Relaxed point defects in In2S3 (I41/amd)

Each is one defect in a periodic cell, named by the atoms that it adds and removes. Nearby atoms may have rearranged, and its site needn't be the most stable one. Unless it was free, the lattice is the bulk crystal's, which may come from another functional.

Ru in place of one In atom (In31RuS48, charge +1, atomic moments summing to 1.8 μB), loosely relaxed in HSE06:
80
Lattice="-7.6751 -7.6751 0 7.6751 -7.6751 0 -3.8375 -3.8375 16.3348" pbc="T T T"
S -1.863 -13.427 0.038
In 0.014 -11.506 0.017
S -1.866 -9.593 0
S 1.883 -9.593 0.016
In -7.675 -7.681 0.026
In 0.001 -7.677 0.024
S 1.864 -5.748 0.031
In -0.016 -3.825 0.009
S -1.889 -1.917 0.013
S 1.888 -13.42 0.054
S -1.886 -5.741 0.052
In -3.844 -9.582 1.491
In 3.835 -9.605 1.552
S -0.016 -3.919 2.546
S 0.004 -15.232 2.561
S 0.029 -11.602 2.554
S -0.002 -7.551 2.558
In -1.765 -13.404 2.685
In 1.789 -13.428 2.696
In -1.782 -5.741 2.694
In 1.769 -5.723 2.678
S -3.836 -11.674 2.863
S -3.839 -7.482 2.866
S 3.839 -7.498 2.877
S -3.827 -3.918 3.099
S -2.071 -13.471 5.319
S 2.062 -5.778 5.319
S -2.172 -5.667 5.345
In 3.809 -7.83 5.44
S -5.486 -5.649 5.36
Ru 3.88 -11.464 5.514
In -3.835 -11.39 5.489
In -3.841 -7.831 5.485
S 2.171 -9.838 5.591
S -5.658 -9.599 5.63
S -2.021 -9.596 5.633
S -2.16 -2.179 5.576
In 0.036 -13.403 6.659
In -0.041 -5.731 6.664
S 3.825 -11.466 7.942
S -3.844 -11.475 8.125
In 1.893 -9.614 8.134
S 3.845 -7.772 8.06
S -7.701 -7.74 8.125
S -3.84 -7.73 8.12
S 0.019 -7.733 8.134
S -7.696 -11.451 8.178
S -0.006 -11.463 8.183
In -5.761 -9.595 8.157
In -1.921 -9.595 8.16
In -1.913 -1.935 8.168
In -3.829 -13.457 9.621
In -3.835 -5.737 9.585
S -9.521 -9.591 10.679
S -5.878 -9.581 10.675
S -1.795 -9.582 10.677
S 1.844 -9.593 10.652
In -7.694 -7.798 10.812
In 0.023 -7.801 10.816
In -7.691 -11.364 10.855
In 0.019 -11.368 10.85
S -5.917 -13.435 10.994
S -1.752 -13.436 11
S 1.765 -13.416 10.98
S -1.76 -5.739 10.979
S 0.002 -15.178 13.463
S -7.676 -11.675 13.479
S 0.001 -11.673 13.48
S 0 -7.503 13.466
In -5.619 -13.436 13.667
In -2.047 -13.436 13.674
In -2.059 -5.757 13.652
In -5.627 -5.748 13.665
S -3.832 -15.243 13.824
S -3.834 -11.626 13.831
S -3.848 -7.561 13.814
S -3.839 -3.943 13.831
In -7.673 -9.583 14.847
In 0.002 -9.582 14.857
S -1.973 -5.754 16.324

Ru in place of one In atom (In31RuS48, atomic moments summing to 0.9 μB), relaxed in HSE06:
80
Lattice="-7.6751 -7.6751 0 7.6751 -7.6751 0 -3.8375 -3.8375 16.3348" pbc="T T T"
S -1.864 -13.423 0.025
In 0.01 -11.498 0.013
S 1.884 -9.589 0.019
In -7.668 -7.674 0.024
In -0.005 -7.671 0.029
S 1.858 -5.743 0.027
In -0.022 -3.821 0.011
S -1.89 -1.915 0.013
S 1.884 -13.412 0.054
S -1.889 -5.737 0.054
In -3.845 -9.584 1.492
In 3.838 -9.631 1.572
S -0.01 -11.593 2.539
S -0.014 -3.922 2.544
S 0.014 -15.216 2.55
S -0.017 -7.541 2.555
In -1.783 -13.412 2.681
In 1.79 -13.391 2.718
In -1.807 -5.725 2.717
In 1.772 -5.731 2.686
S 3.834 -7.491 2.844
S -3.845 -11.673 2.859
S -3.838 -7.501 2.853
S -3.853 -3.948 3.101
S -2.071 -13.464 5.315
S 2.075 -5.795 5.318
S -5.488 -5.683 5.338
In 3.834 -7.881 5.438
S -2.181 -5.673 5.362
In -3.835 -11.406 5.502
In -3.852 -7.826 5.482
Ru -3.832 -3.844 5.542
S 2.174 -9.835 5.59
S 5.483 -9.815 5.626
S -5.655 -9.617 5.635
S -2.03 -9.6 5.628
In 0.048 -13.407 6.643
In -0.041 -5.732 6.653
S 3.864 -11.477 7.946
S -3.827 -11.466 8.143
In 1.934 -9.608 8.115
S -7.68 -7.726 8.137
S -3.837 -7.739 8.134
S 0.024 -7.735 8.134
S 3.836 -7.727 8.097
In -1.906 -1.924 8.125
S -7.658 -11.47 8.192
S 0.007 -11.465 8.175
In -5.755 -9.601 8.163
In -1.906 -9.593 8.152
In -3.832 -13.454 9.634
In -3.84 -5.722 9.567
S -9.511 -9.587 10.649
S 1.847 -9.597 10.646
S -5.883 -9.58 10.687
S -1.784 -9.586 10.677
In -7.696 -11.367 10.841
In 0.029 -11.373 10.832
In -7.697 -7.792 10.805
In 0.031 -7.803 10.802
S -5.919 -13.43 11.013
S -1.751 -13.424 11.015
S 1.77 -13.417 10.989
S -1.765 -5.744 10.982
S -0.001 -15.178 13.467
S -7.682 -11.667 13.48
S 0.003 -11.668 13.48
S -0.002 -7.507 13.464
In -2.06 -5.759 13.644
In -5.624 -13.43 13.664
In -2.042 -13.429 13.68
In -5.631 -5.746 13.667
S -3.831 -15.236 13.82
S -3.834 -11.62 13.835
S -3.853 -7.56 13.812
S -3.84 -3.941 13.829
In -7.677 -9.579 14.854
In -0.003 -9.582 14.859
S -5.711 -13.424 16.322
S -1.972 -5.755 16.315

Ru in place of one In atom (In31RuS48, charge -1), relaxed in HSE06:
80
Lattice="-7.6751 -7.6751 0 7.6751 -7.6751 0 -3.8375 -3.8375 16.3348" pbc="T T T"
S -1.861 -13.423 0.021
In 0.015 -11.501 0.014
S 1.886 -9.591 0.019
In -7.663 -7.672 0.027
In -0.009 -7.669 0.032
S 1.863 -5.746 0.018
In -0.013 -3.823 0.005
S -1.885 -1.917 0.008
S 1.887 -13.41 0.053
S -1.885 -5.732 0.053
In -3.844 -9.589 1.495
In 3.844 -9.662 1.586
S 0.028 -15.21 2.547
S -0.017 -11.592 2.535
S -0.025 -7.528 2.55
S 0.023 -3.911 2.528
In -1.78 -13.422 2.693
In 1.812 -13.374 2.742
In -1.808 -5.689 2.743
In 1.784 -5.741 2.691
S -3.836 -7.52 2.839
S 3.839 -7.496 2.822
S -3.836 -11.677 2.856
S -3.836 -3.963 3.118
S -2.076 -13.465 5.317
S 2.076 -5.789 5.318
S -5.469 -5.667 5.347
S -2.204 -5.667 5.347
In 3.836 -7.93 5.442
In -3.838 -11.406 5.511
In -3.838 -7.805 5.484
Ru -3.837 -3.859 5.546
S 2.181 -9.842 5.621
S 5.493 -9.841 5.623
S -5.649 -9.606 5.629
S -2.028 -9.606 5.632
In 0.064 -13.413 6.626
In -0.063 -5.736 6.629
S 3.836 -11.47 7.937
In 1.931 -9.619 8.109
S -7.685 -7.727 8.139
S 0.008 -7.728 8.141
S 3.835 -7.705 8.125
In -1.936 -1.941 8.11
S -7.649 -11.48 8.187
S -3.84 -11.455 8.159
S -0.028 -11.482 8.184
In -5.768 -9.59 8.152
In -1.912 -9.591 8.154
S -3.839 -7.737 8.152
In -3.843 -5.688 9.547
In -3.834 -13.448 9.64
S -9.507 -9.586 10.65
S -5.883 -9.58 10.684
S -1.792 -9.587 10.684
S 1.83 -9.592 10.651
In -7.698 -11.367 10.824
In 0.023 -11.376 10.82
In -7.697 -7.792 10.791
In 0.02 -7.8 10.793
S -5.924 -13.421 11.024
S -1.754 -13.42 11.031
S 1.77 -13.417 10.993
S -1.771 -5.742 10.987
S 0.002 -15.181 13.465
S -7.68 -11.663 13.479
S 0.005 -11.668 13.48
S -0.002 -7.508 13.462
In -2.058 -5.754 13.637
In -5.624 -13.429 13.661
In -2.039 -13.429 13.685
In -5.631 -5.748 13.663
S -3.829 -15.237 13.818
S -3.833 -11.619 13.838
S -3.849 -7.561 13.806
S -3.841 -3.939 13.83
In -7.673 -9.579 14.858
In 0.003 -9.584 14.857
S -5.711 -13.429 16.314
S -1.964 -5.754 16.301

Mo in place of one In atom (In31MoS48, charge +3), loosely relaxed in r2SCAN:
80
Lattice="-7.6751 -7.6751 0 7.6751 -7.6751 0 -3.8375 -3.8375 16.3348" pbc="T T T"
S 1.867 -9.585 0.011
In -0.005 -7.672 0.026
In 0.004 -3.841 0.025
S -1.87 -1.931 0.009
S -1.87 -5.758 0.059
S 1.868 -5.756 0.06
In -3.839 -9.594 1.512
In 3.837 -9.594 1.51
S 0.003 -15.257 2.546
In -1.77 -13.434 2.536
In 1.767 -13.427 2.537
S -0.006 -11.605 2.547
S -0.003 -7.593 2.586
S 0 -3.922 2.586
In -1.77 -5.756 2.688
In 1.767 -5.759 2.688
S -3.797 -11.703 2.903
S -3.882 -7.486 2.905
S 3.879 -7.487 2.905
S -3.879 -4.024 2.906
S -2.13 -5.753 5.351
S 2.127 -5.759 5.351
S -1.813 -13.429 5.454
S 1.81 -13.43 5.453
In -3.936 -11.317 5.467
In 3.933 -11.313 5.47
In -3.742 -7.87 5.471
In 3.741 -7.871 5.471
S -1.972 -9.676 5.625
S 1.966 -9.673 5.623
S -5.707 -9.511 5.625
S 5.706 -9.511 5.625
Mo -0.001 -13.43 6.718
In -0.001 -5.758 6.684
S -0.003 -15.202 8.022
S -0.004 -11.663 8.031
S -3.795 -11.492 8.098
S 3.788 -11.493 8.1
In -5.688 -9.696 8.148
In -1.994 -9.496 8.149
In 1.988 -9.496 8.147
S -3.887 -7.7 8.101
S 3.88 -7.698 8.101
In -1.996 -2.021 8.148
S -7.679 -11.441 8.17
S -0.001 -7.75 8.171
In -3.842 -13.431 9.671
In -3.835 -5.759 9.67
S -1.805 -9.645 10.637
S 1.803 -9.645 10.636
S -9.481 -9.545 10.636
S -5.87 -9.547 10.637
In -7.677 -11.379 10.857
In -0.002 -7.813 10.859
S -5.929 -13.429 10.99
S -1.734 -13.432 10.993
S 1.733 -13.437 10.992
In 0 -11.404 10.963
In -7.675 -7.79 10.97
S -1.749 -5.761 10.99
S -0.002 -15.177 13.532
S -7.68 -11.676 13.468
S 0.002 -11.685 13.53
S 0 -7.512 13.469
In -5.617 -13.404 13.656
In -2.069 -13.405 13.687
In -5.606 -5.778 13.685
In -2.061 -5.782 13.658
S -3.84 -15.233 13.778
S -3.84 -11.578 13.807
S -3.838 -7.609 13.808
S -3.836 -3.95 13.777
In -7.645 -9.614 14.86
In -0.033 -9.572 14.859
S -5.69 -17.267 16.3
S -1.989 -17.27 16.301
In -3.847 -15.323 16.318
S -5.717 -13.421 16.331
S -1.961 -5.765 16.332
In -3.833 -3.865 16.317

Mo in place of one In atom (In31MoS48, charge +1, atomic moments summing to 1.8 μB), relaxed in r2SCAN:
80
Lattice="-7.6751 -7.6751 0 7.6751 -7.6751 0 -3.8375 -3.8375 16.3348" pbc="T T T"
S 1.776 -13.55 0.003
S -1.778 -13.55 0.005
In -0.001 -11.516 0.017
In -0.001 -7.673 0
S -1.889 -5.729 0.02
S 1.887 -5.728 0.021
In -3.877 -9.561 1.466
In 3.874 -9.559 1.465
S 0.001 -15.246 2.388
S 0.001 -7.58 2.527
S 0 -3.911 2.521
S 0.001 -11.664 2.562
In -1.844 -13.419 2.685
In 1.847 -13.419 2.682
In -1.775 -5.744 2.687
In 1.775 -5.743 2.686
S -3.854 -11.655 2.814
S -3.841 -7.492 2.84
S 3.841 -7.492 2.839
S -3.819 -3.979 2.812
S -2.086 -13.428 5.31
S -5.588 -5.76 5.309
S -2.087 -5.754 5.313
S 2.086 -5.747 5.313
In -3.843 -11.363 5.49
In 3.844 -11.369 5.487
In -3.839 -7.81 5.507
In 3.836 -7.804 5.503
S -5.674 -9.586 5.616
S -2.009 -9.591 5.617
S 2.017 -9.591 5.617
S 5.664 -9.585 5.62
In 0 -13.433 6.678
In 0.001 -5.759 6.68
S -3.84 -11.465 8.143
S 3.839 -11.465 8.139
S 3.836 -7.73 8.145
S -7.673 -11.462 8.185
S -0.002 -11.462 8.183
In -5.756 -9.593 8.165
In -1.922 -9.594 8.162
In 1.919 -9.597 8.164
S -7.675 -7.723 8.192
S -3.839 -7.724 8.151
S 0 -7.729 8.192
In -1.918 -1.919 8.166
In -3.839 -13.434 9.652
In -3.838 -5.755 9.654
S -9.507 -9.605 10.713
S -5.851 -9.598 10.712
S -1.822 -9.599 10.708
S 1.826 -9.604 10.712
In -7.675 -11.383 10.828
In -0.001 -11.386 10.827
In -7.683 -7.824 10.845
In 0.004 -7.822 10.846
S -5.926 -13.439 11.016
S -1.751 -13.441 11.016
S 1.75 -13.434 11.021
S -1.753 -5.757 11.023
S -0.018 -15.21 13.52
S -7.68 -11.697 13.491
S 0 -11.697 13.492
S 0.013 -7.534 13.52
In -5.617 -13.446 13.642
In -2.061 -13.448 13.642
In -5.685 -5.766 13.647
In -1.997 -5.768 13.646
S -3.84 -15.274 13.815
S -3.839 -11.614 13.809
S -3.843 -7.524 13.773
S -3.84 -3.942 13.94
In -7.715 -9.631 14.863
In 0.038 -9.629 14.865
S -5.723 -13.46 16.308
S -1.955 -13.46 16.308
In -3.84 -7.675 16.318
S -5.615 -5.64 16.327
S -2.062 -5.641 16.328
Mo -3.838 -3.839 16.333

Mo in place of one In atom (In31MoS48, charge -1, atomic moments summing to 1.9 μB), loosely relaxed in r2SCAN:
80
Lattice="-7.6751 -7.6751 0 7.6751 -7.6751 0 -3.8375 -3.8375 16.3348" pbc="T T T"
In 0.005 -15.337 0.009
S -1.867 -13.42 0.029
In 0.006 -11.497 0.009
In 0.004 -7.662 0.018
S -1.881 -5.74 0.046
S 1.861 -5.738 0.046
In -0.011 -3.823 0.002
S 1.875 -13.413 0.052
In -3.83 -9.584 1.495
In 3.854 -9.614 1.527
S 0.001 -15.251 2.56
S -0.004 -11.579 2.561
S -0.008 -7.571 2.568
S -0.013 -3.899 2.557
In -1.781 -13.416 2.69
In 1.778 -13.412 2.703
In -1.786 -5.733 2.709
In 1.771 -5.733 2.699
S -3.842 -7.486 2.844
S 3.832 -7.486 2.827
S -3.84 -11.677 2.851
S -3.846 -3.984 2.987
S -2.074 -13.458 5.329
S 2.081 -5.775 5.334
S -5.53 -5.712 5.342
In 3.848 -7.875 5.423
S -2.121 -5.722 5.36
Mo 3.831 -11.479 5.512
In -3.832 -11.396 5.489
In -3.833 -7.84 5.461
S 2.096 -9.735 5.601
S 5.584 -9.743 5.589
S -5.672 -9.61 5.614
S -1.999 -9.612 5.61
In 0.026 -13.422 6.675
In -0.006 -5.745 6.681
S 3.829 -11.48 8.029
S -3.836 -11.463 8.139
In 1.913 -9.601 8.145
S -3.841 -7.745 8.118
S 3.837 -7.744 8.089
In -1.927 -1.93 8.141
S -7.683 -11.462 8.197
S -0.005 -11.458 8.198
In -5.765 -9.6 8.16
In -1.92 -9.596 8.165
S -7.686 -7.735 8.175
S 0.004 -7.73 8.176
In -3.844 -13.461 9.627
In -3.844 -5.758 9.602
S -9.528 -9.602 10.697
S -5.858 -9.59 10.705
S -1.821 -9.589 10.716
S 1.848 -9.595 10.693
In -7.698 -7.814 10.845
In 0.013 -7.811 10.849
In -7.692 -11.375 10.856
In 0.008 -11.374 10.854
S -5.926 -13.429 11.001
S -1.76 -13.434 10.998
S 1.76 -13.427 10.985
S -1.767 -5.755 10.982
S 0.007 -15.17 13.479
S -7.673 -11.681 13.486
S 0.008 -11.679 13.485
S 0.009 -7.49 13.483
In -5.614 -13.419 13.645
In -2.05 -5.752 13.641
In -5.614 -5.745 13.637
In -2.043 -13.423 13.654
S -3.828 -15.25 13.795
S -3.825 -11.59 13.803
S -3.833 -7.579 13.785
S -3.826 -3.914 13.794
In -7.681 -9.585 14.84
In -0.01 -9.584 14.845
S -5.702 -13.419 16.306
S -1.956 -13.425 16.325
S -5.713 -5.745 16.304
S -1.966 -5.749 16.31

Mo in place of one In atom (In31MoS48, atomic moments summing to 2.6 μB), loosely relaxed in r2SCAN:
80
Lattice="-7.6751 -7.6751 0 7.6751 -7.6751 0 -3.8375 -3.8375 16.3348" pbc="T T T"
S -1.862 -13.424 0.034
S 1.882 -13.413 0.048
In 0.005 -11.502 0.008
In -7.667 -7.672 0.017
In -0.002 -7.673 0.015
S -1.878 -5.741 0.044
S 1.861 -5.749 0.027
In -0.011 -3.826 0.001
In -3.84 -9.59 1.482
In 3.841 -9.617 1.526
S -0.002 -3.915 2.546
S 0.01 -15.241 2.56
S 0.001 -11.597 2.551
S -0.004 -7.563 2.558
In -1.78 -13.422 2.693
In 1.793 -13.412 2.705
In -1.788 -5.737 2.703
In 1.78 -5.737 2.685
S -3.837 -11.672 2.846
S -3.836 -7.507 2.838
S 3.837 -7.499 2.833
S -3.834 -3.957 3.002
S -2.079 -13.457 5.322
S 2.076 -5.779 5.318
S -5.54 -5.717 5.342
S -2.133 -5.726 5.34
In 3.829 -7.854 5.442
Mo 3.843 -11.462 5.537
In -3.835 -11.397 5.487
In -3.844 -7.833 5.465
S 2.092 -9.734 5.603
S 5.579 -9.718 5.604
S -5.669 -9.609 5.614
S -2.011 -9.603 5.614
In 0.021 -13.417 6.662
In -0.021 -5.743 6.663
S -3.839 -11.467 8.132
S 3.839 -11.461 8.063
In -9.587 -9.59 8.147
In 1.909 -9.598 8.147
S -3.841 -7.744 8.124
S 3.834 -7.737 8.108
S -7.673 -11.465 8.193
S -0.006 -11.465 8.193
In -5.764 -9.602 8.155
In -1.917 -9.597 8.155
S -7.678 -7.729 8.16
S 0.002 -7.731 8.161
In -3.836 -13.448 9.632
In -3.838 -5.753 9.605
S -9.505 -9.592 10.688
S -5.854 -9.586 10.698
S -1.822 -9.584 10.696
S 1.827 -9.597 10.689
In -7.675 -11.371 10.848
In -0.005 -11.375 10.848
In -7.677 -7.801 10.826
In 0.003 -7.803 10.827
S -5.918 -13.431 11.006
S -1.758 -13.431 11.008
S 1.763 -13.42 10.994
S -1.762 -5.745 10.993
S 0.002 -15.183 13.479
S -7.672 -11.671 13.487
S -0.002 -11.671 13.489
S 0 -7.51 13.48
In -5.614 -13.437 13.649
In -2.055 -5.751 13.645
In -5.622 -5.74 13.649
In -2.05 -13.438 13.661
S -3.831 -15.263 13.798
S -3.833 -11.608 13.806
S -3.846 -7.57 13.791
S -3.835 -3.922 13.806
In -7.675 -9.586 14.853
In 0.002 -9.588 14.863
S -5.707 -13.427 16.311
S -1.958 -13.431 16.328
S -5.713 -5.752 16.324
S -1.97 -5.752 16.308

Mo in place of one In atom (In31MoS48, charge +2, atomic moments summing to 0.9 μB), loosely relaxed in r2SCAN:
80
Lattice="-7.6751 -7.6751 0 7.6751 -7.6751 0 -3.8375 -3.8375 16.3348" pbc="T T T"
S -1.857 -13.428 0.042
In 0.027 -11.517 0.026
S 1.886 -9.595 0.002
In -7.655 -7.668 0.028
In 0.008 -7.684 -0.001
S -1.866 -5.75 0.026
S 1.858 -5.742 0.007
S 1.899 -13.416 0.094
In -3.833 -9.576 1.471
In 3.84 -9.582 1.512
S -0.046 -3.912 2.541
S -0.028 -15.278 2.59
S 0.025 -11.602 2.584
S 0.027 -7.569 2.561
In -1.778 -5.788 2.645
In 1.763 -5.699 2.626
In -1.774 -13.41 2.682
In 1.744 -13.469 2.759
S -3.843 -11.668 2.854
S -3.847 -7.486 2.857
S 3.832 -7.492 2.886
S -3.802 -3.932 3.025
S -2.112 -13.47 5.334
S -2.179 -5.684 5.348
S 1.963 -5.66 5.318
S -1.801 -2.238 5.31
S -5.524 -5.653 5.372
Mo -3.475 -3.542 5.423
In -3.843 -11.323 5.456
S 2.276 -9.753 5.532
In -3.933 -7.796 5.484
In 3.62 -7.585 5.453
S -5.724 -9.589 5.625
S -2.04 -9.534 5.617
In 0.024 -13.467 6.655
In -0.093 -5.72 6.732
S 3.889 -11.438 7.938
S 3.862 -7.81 8.038
S -3.87 -11.481 8.098
S -0.015 -11.473 8.144
In 1.87 -9.662 8.121
S -3.87 -7.724 8.124
S 0.031 -7.748 8.132
S -7.782 -11.398 8.21
In -5.794 -9.597 8.164
In -1.951 -9.591 8.155
S -7.769 -7.79 8.165
In -1.991 -17.275 8.491
In -3.801 -13.442 9.618
In -3.796 -5.752 9.61
S 1.867 -9.618 10.643
S -5.838 -9.593 10.697
S -1.808 -9.581 10.678
In 0.005 -11.377 10.833
In 0.038 -7.817 10.827
In -7.64 -11.38 10.925
S -9.502 -9.586 10.939
In -7.633 -7.794 10.889
S -5.888 -13.455 10.975
S -1.731 -13.45 10.984
S 1.787 -13.396 10.959
S -1.727 -5.737 10.978
S 0.032 -15.165 13.504
S -7.642 -11.698 13.522
S 0.01 -11.667 13.467
S 0.018 -7.512 13.46
In -5.603 -5.708 13.65
In -5.584 -13.471 13.663
In -2.034 -13.444 13.665
In -2.045 -5.746 13.657
S -3.801 -15.284 13.812
S -3.821 -11.625 13.79
S -3.843 -7.553 13.775
S -3.813 -3.903 13.814
In -7.685 -9.588 14.859
In 0.016 -9.587 14.851
S -5.685 -13.44 16.331
In -3.863 -7.655 16.315
S -1.973 -5.757 16.323
S -5.713 -5.735 16.329

Mo in place of one In atom (In31MoS48, charge -3, atomic moments summing to 1.7 μB), loosely relaxed in r2SCAN:
80
Lattice="-7.6751 -7.6751 0 7.6751 -7.6751 0 -3.8375 -3.8375 16.3348" pbc="T T T"
In 0.006 -15.333 0.016
S -1.869 -13.412 0.028
In 0.007 -11.49 0.015
In -0.001 -7.659 0.022
S -1.888 -5.729 0.048
In -0.017 -3.813 0.003
S 1.87 -13.398 0.089
S 1.85 -5.729 0.069
In -3.816 -9.594 1.5
In 3.88 -9.674 1.566
S -0.018 -15.254 2.568
S -0.039 -11.572 2.566
S -0.031 -7.573 2.569
S -0.013 -3.884 2.552
In -1.799 -13.422 2.695
In 1.764 -13.402 2.744
In -1.804 -5.719 2.716
In 1.756 -5.734 2.722
S -3.851 -11.686 2.849
S -3.858 -7.502 2.825
S 3.82 -7.477 2.798
S -3.85 -4.018 3.067
S -2.066 -13.471 5.331
S 2.069 -5.79 5.337
S -2.164 -5.723 5.341
In -3.831 -7.855 5.438
In 3.844 -7.933 5.386
S -5.514 -5.728 5.35
In -3.835 -11.429 5.498
Mo -3.836 -3.847 5.533
S 2.089 -9.792 5.584
S -5.666 -9.631 5.61
S -2.007 -9.636 5.592
S -2.082 -2.117 5.573
In 0.05 -13.411 6.668
In -0.048 -5.733 6.66
S 3.839 -11.441 8.007
S -3.836 -11.435 8.145
In 1.909 -9.599 8.122
S -3.834 -7.766 8.114
S 3.844 -7.745 8.075
In -1.916 -1.928 8.122
S -7.654 -11.463 8.222
S -0.034 -11.465 8.224
In -5.767 -9.591 8.164
In -1.913 -9.594 8.161
S -7.685 -7.735 8.182
S -0.007 -7.733 8.176
In -3.836 -13.467 9.606
In -3.848 -5.721 9.552
S -9.522 -9.58 10.703
S -5.865 -9.573 10.721
S -1.813 -9.571 10.732
S 1.834 -9.581 10.693
In 0.011 -7.785 10.84
In -7.698 -11.36 10.869
In 0.009 -11.362 10.874
In -7.698 -7.788 10.85
S -5.915 -13.413 10.997
S -1.763 -13.412 11.011
S 1.77 -13.419 10.98
S -1.775 -5.741 10.973
S 0.018 -15.152 13.487
S -7.656 -11.688 13.489
S 0.025 -11.686 13.494
S 0.021 -7.479 13.481
In -5.596 -13.425 13.62
In -2.029 -5.752 13.634
In -5.588 -5.744 13.616
In -2.027 -13.42 13.67
S -3.805 -15.256 13.791
S -3.814 -11.583 13.802
S -3.804 -7.584 13.779
S -3.796 -3.906 13.792
In -7.71 -9.579 14.834
In -0.034 -9.581 14.841
S -5.704 -13.418 16.282
S -1.96 -13.419 16.33
S -5.698 -5.734 16.273
S -1.959 -5.745 16.305

Mo in place of one In atom (In31MoS48, charge +3), loosely relaxed in HSE06:
80
Lattice="-7.6751 -7.6751 0 7.6751 -7.6751 0 -3.8375 -3.8375 16.3348" pbc="T T T"
S 1.869 -9.582 0.013
In -0.008 -7.675 0.028
In 0.005 -3.838 0.027
S -1.873 -1.932 0.013
S -1.866 -5.757 0.057
S 1.865 -5.756 0.056
In -3.839 -9.593 1.511
In 3.835 -9.594 1.512
S 0.002 -15.238 2.524
In -1.775 -13.434 2.513
In 1.773 -13.429 2.512
S -0.003 -11.626 2.526
S -0.001 -7.571 2.57
S 0 -3.943 2.569
In -1.775 -5.757 2.679
In 1.774 -5.757 2.678
S -3.796 -11.701 2.909
S -3.882 -7.487 2.91
S 3.88 -7.488 2.911
S -3.881 -4.025 2.911
S -2.13 -5.756 5.343
S 2.126 -5.757 5.343
S -1.797 -13.431 5.46
S 1.795 -13.429 5.459
In -3.942 -11.317 5.472
In 3.939 -11.316 5.475
In -3.738 -7.87 5.474
In 3.733 -7.871 5.476
S -1.987 -9.678 5.648
S 1.981 -9.678 5.646
S -5.694 -9.51 5.647
S 5.689 -9.509 5.648
Mo -0.001 -13.431 6.702
In -0.002 -5.757 6.682
S -0.003 -15.176 7.991
S -0.002 -11.689 7.996
S -3.793 -11.493 8.104
S 3.786 -11.495 8.107
S -3.888 -7.697 8.105
S 3.883 -7.696 8.107
S -7.678 -11.446 8.168
In -5.68 -9.711 8.155
In -2 -9.48 8.156
In 1.995 -9.479 8.155
S -0.001 -7.743 8.168
In -2.002 -2.036 8.156
In -3.843 -13.431 9.675
In -3.835 -5.759 9.676
S -1.794 -9.648 10.626
S 1.792 -9.647 10.627
S -9.469 -9.543 10.626
S -5.882 -9.543 10.626
In -7.676 -11.378 10.852
In -0.002 -7.812 10.853
S -5.933 -13.429 10.998
S -1.733 -13.431 10.998
S 1.73 -13.436 10.999
In 0 -11.405 10.968
In -7.676 -7.787 10.972
S -1.745 -5.76 10.999
S -0.002 -15.178 13.528
S -7.679 -11.676 13.46
S 0.001 -11.684 13.527
S -0.001 -7.511 13.46
In -5.623 -13.4 13.664
In -2.067 -13.401 13.695
In -5.609 -5.784 13.695
In -2.057 -5.786 13.665
S -3.841 -15.21 13.797
S -3.841 -11.596 13.828
S -3.837 -7.594 13.827
S -3.837 -3.973 13.796
In -7.638 -9.619 14.856
In -0.039 -9.569 14.855
S -5.689 -17.268 16.287
S -1.988 -17.269 16.286
In -3.848 -15.317 16.319
S -5.721 -13.419 16.332
S -1.958 -5.769 16.333
In -3.831 -3.871 16.318

Mo in place of one In atom (In31MoS48, charge +2, atomic moments summing to 0.8 μB), loosely relaxed in HSE06:
80
Lattice="-7.6751 -7.6751 0 7.6751 -7.6751 0 -3.8375 -3.8375 16.3348" pbc="T T T"
S -1.861 -13.434 0.002
S 1.859 -13.429 0
S -1.882 -9.583 0
S 1.871 -9.585 0.012
In -0.005 -7.675 0.023
S -1.872 -5.756 0.044
S 1.871 -5.758 0.043
In 0.004 -3.837 0.024
S -1.873 -1.929 0.012
S 1.879 -1.929 -0.001
In -3.839 -9.593 1.515
In 3.836 -9.594 1.514
S 0.003 -15.249 2.527
S -0.004 -11.616 2.529
In -1.763 -13.436 2.613
In 1.761 -13.429 2.611
S -0.001 -7.572 2.561
S 0 -3.942 2.561
In -1.779 -5.757 2.674
In 1.778 -5.757 2.673
S -3.807 -11.698 2.905
S -3.87 -7.49 2.905
S 3.869 -7.491 2.906
S -3.871 -4.023 2.905
S -2.118 -5.757 5.334
S 2.115 -5.756 5.334
S -1.854 -13.432 5.442
S 1.854 -13.432 5.44
In -3.908 -11.343 5.483
In 3.902 -11.346 5.485
In -3.774 -7.843 5.485
In 3.769 -7.842 5.487
S -2.003 -9.65 5.638
S 1.999 -9.65 5.638
S -5.679 -9.537 5.637
S 5.671 -9.538 5.641
Mo -0.001 -13.432 6.697
In -0.002 -5.757 6.674
S -0.002 -15.198 8.039
S -0.002 -11.666 8.04
S -3.815 -11.476 8.114
S 3.807 -11.477 8.116
In -5.718 -9.671 8.141
In -1.963 -9.519 8.141
In 1.958 -9.515 8.143
S -3.866 -7.714 8.115
S 3.862 -7.712 8.116
In -1.965 -2 8.144
S -7.678 -11.456 8.169
S -0.002 -7.733 8.168
In -3.848 -13.43 9.66
In -3.83 -5.759 9.66
S -1.793 -9.646 10.622
S 1.794 -9.642 10.624
S -9.471 -9.547 10.624
S -5.883 -9.545 10.622
In -7.676 -11.37 10.847
In -0.002 -7.82 10.848
In 0.003 -11.423 10.878
In -7.679 -7.768 10.879
S -5.933 -13.43 11.002
S -1.754 -13.43 11.01
S 1.751 -13.435 11.01
S -1.744 -5.76 11.002
S -0.003 -15.185 13.487
S -7.679 -11.671 13.462
S 0.001 -11.679 13.487
S 0 -7.517 13.462
In -5.624 -13.408 13.669
In -2.056 -13.411 13.692
In -5.622 -5.776 13.692
In -2.056 -5.778 13.668
S -3.841 -15.22 13.807
S -3.838 -11.604 13.826
S -3.84 -7.584 13.826
S -3.838 -3.966 13.805
In -7.663 -9.6 14.855
In -0.013 -9.588 14.854
In -3.848 -15.334 16.33
In -3.83 -3.853 16.328
